Relaxed structures: PtPdSi

One point defect at a time was put into PtPdSi: Si vacancy; Pd vacancy; Pd-on-Pt antisite. The perfect cell has 24 atoms. Its lattice was held, and the atoms relaxed.

A neutral Si vacancy in PtPdSi (Pnma), 24-atom cell, relaxed in r2SCAN:
23
Lattice="-6.4348 3.7431 0 6.4348 3.7431 0 0 3.7431 -7.2262" pbc="T T T"
Pt -2.199 8.422 -6.717
Pt 4.129 8.422 -6.66
Si 1.801 4.679 -6.314
Si 1.629 8.422 -6.345
Pd -0.159 6.532 -6.082
Pd -0.159 10.312 -6.082
Pd 2.981 6.535 -4.788
Pd -3.454 6.566 -4.788
Si -1.552 4.679 -4.432
Pt 0.899 4.679 -4.123
Pt 0.852 8.422 -4.143
Pt -0.975 2.74 -3.097
Pt -0.975 6.618 -3.097
Si 1.528 2.78 -2.77
Si 1.528 6.578 -2.77
Pd -3.055 4.679 -2.521
Pd 3.361 4.679 -2.473
Pd 0.218 0.936 -1.114
Pd 0.211 4.679 -1.12
Si -1.63 2.792 -0.859
Si -1.63 6.565 -0.859
Pt -4.105 2.808 -0.539
Pt 2.33 2.807 -0.539

A neutral Si vacancy in PtPdSi (Pnma), 24-atom cell, relaxed in PBEsol:
23
Lattice="-6.373 3.713 0 6.373 3.713 0 0 3.713 -7.2373" pbc="T T T"
Pt -2.158 8.354 -6.7
Pt 4.105 8.354 -6.694
Si 1.768 4.641 -6.301
Si 1.614 8.354 -6.348
Pd -0.15 6.47 -6.08
Pd -0.15 10.239 -6.08
Pd -3.425 6.51 -4.804
Pd 2.948 6.485 -4.804
Si -1.559 4.641 -4.455
Pt 0.848 8.354 -4.15
Pt 0.88 4.641 -4.104
Pt -0.992 2.693 -3.134
Pt -0.992 6.59 -3.134
Si 1.517 2.749 -2.756
Si 1.517 6.533 -2.756
Pd -3.009 4.641 -2.499
Pd 3.307 4.641 -2.458
Pd 0.224 0.928 -1.136
Pd 0.218 4.641 -1.15
Si -1.598 2.784 -0.882
Si -1.598 6.499 -0.882
Pt -4.065 2.794 -0.525
Pt 2.308 2.776 -0.525

A neutral Pd vacancy in PtPdSi (Pnma), 24-atom cell, relaxed in r2SCAN:
23
Lattice="-6.4348 3.7431 0 6.4348 3.7431 0 0 3.7431 -7.2262" pbc="T T T"
Pt -2.297 8.422 -6.667
Pt 4.109 8.422 -6.687
Si 1.665 4.679 -6.361
Si 1.661 8.422 -6.394
Pd -0.164 6.529 -6.134
Pd -0.164 10.315 -6.134
Pd 3.034 6.527 -4.686
Pd -3.401 6.574 -4.686
Si -1.55 4.679 -4.471
Si -1.628 8.422 -4.403
Pt 0.885 8.422 -4.186
Pt 0.942 4.679 -4.129
Pt -0.925 2.799 -3.087
Pt -0.925 6.559 -3.087
Si 1.529 2.788 -2.748
Si 1.529 6.57 -2.748
Pd -3.032 4.679 -2.487
Pd 0.236 4.679 -1.163
Pd 0.183 0.936 -1.146
Si -1.664 2.809 -0.867
Si -1.664 6.549 -0.867
Pt -4.101 2.808 -0.545
Pt 2.334 2.807 -0.545

A neutral Pd vacancy in PtPdSi (Pnma), 24-atom cell, relaxed in PBEsol:
23
Lattice="-6.373 3.713 0 6.373 3.713 0 0 3.713 -7.2373" pbc="T T T"
Pt -2.267 8.354 -6.685
Pt 4.074 8.354 -6.712
Si 1.635 4.641 -6.353
Si 1.629 8.354 -6.387
Pd -0.17 6.474 -6.123
Pd -0.17 10.234 -6.123
Pd -3.379 6.507 -4.722
Pd 2.994 6.489 -4.722
Si -1.542 4.641 -4.497
Si -1.64 8.354 -4.417
Pt 0.874 8.354 -4.179
Pt 0.945 4.641 -4.117
Pt -0.919 2.778 -3.104
Pt -0.919 6.504 -3.104
Si 1.536 2.763 -2.739
Si 1.536 6.52 -2.739
Pd -2.994 4.641 -2.48
Pd 0.187 0.928 -1.156
Pd 0.234 4.641 -1.172
Si -1.631 2.787 -0.882
Si -1.631 6.495 -0.882
Pt -4.065 2.787 -0.532
Pt 2.308 2.782 -0.532

A neutral Pd-on-Pt antisite in PtPdSi (Pnma), 24-atom cell, relaxed in r2SCAN:
24
Lattice="-6.4348 3.7431 0 6.4348 3.7431 0 0 3.7431 -7.2262" pbc="T T T"
Pd -2.321 8.422 -6.692
Pt 4.107 8.422 -6.685
Si 1.645 4.679 -6.369
Si 1.649 8.422 -6.374
Pd -0.218 6.563 -6.106
Pd -0.218 10.281 -6.106
Pd 3.054 6.527 -4.728
Pd -3.381 6.574 -4.728
Si -1.553 4.679 -4.479
Si -1.55 8.422 -4.474
Pt 0.902 4.679 -4.157
Pt 0.918 8.422 -4.157
Pt -0.888 2.806 -3.077
Pt -0.888 6.552 -3.077
Si 1.574 2.806 -2.756
Si 1.574 6.552 -2.756
Pd -3.006 4.679 -2.486
Pd 3.411 4.679 -2.488
Pd 0.179 0.936 -1.111
Pd 0.147 4.679 -1.094
Si -1.666 2.799 -0.873
Si -1.666 6.559 -0.873
Pt -4.12 2.814 -0.534
Pt 2.315 2.801 -0.534

A neutral Pd-on-Pt antisite in PtPdSi (Pnma), 24-atom cell, relaxed in PBEsol:
24
Lattice="-6.373 3.713 0 6.373 3.713 0 0 3.713 -7.2373" pbc="T T T"
Pd -2.296 8.354 -6.714
Pt 4.076 8.354 -6.707
Si 1.619 4.641 -6.364
Si 1.622 8.354 -6.367
Pd -0.215 6.511 -6.104
Pd -0.215 10.197 -6.104
Pd -3.359 6.519 -4.751
Pd 3.014 6.477 -4.751
Si -1.556 4.641 -4.498
Si -1.551 8.354 -4.5
Pt 0.895 4.641 -4.151
Pt 0.913 8.354 -4.149
Pt -0.887 2.782 -3.092
Pt -0.887 6.5 -3.092
Si 1.57 2.785 -2.744
Si 1.57 6.498 -2.744
Pd -2.976 4.641 -2.477
Pd 3.383 4.641 -2.482
Pd 0.186 0.928 -1.128
Pd 0.159 4.641 -1.113
Si -1.635 2.781 -0.884
Si -1.635 6.501 -0.884
Pt -4.083 2.791 -0.524
Pt 2.29 2.779 -0.524
